Relaxed crystal structures

ZrTi2S (Cmc21), relaxed in r2SCAN:
{"group": "Cmc2_1", "cell": {"a": 3.395, "b": 9.621, "c": 8.185}, "sites": [["Ti", "4a", 0, 0.0646, 0.255], ["Zr", "4a", 0, 0.3647, 0.0534], ["Ti", "4a", 0, 0.3634, 0.4651], ["S", "4a", 0, 0.7711, 0.2667]]}

ZrTi2S (Cmcm), relaxed in PBEsol:
{"group": "Cmcm", "cell": {"a": 3.458, "b": 9.577, "c": 7.656}, "sites": [["Zr", "4c", 0, 0.0495, 0.25], ["Ti", "8f", 0, 0.3547, 0.0493], ["S", "4c", 0, 0.7638, 0.25]]}
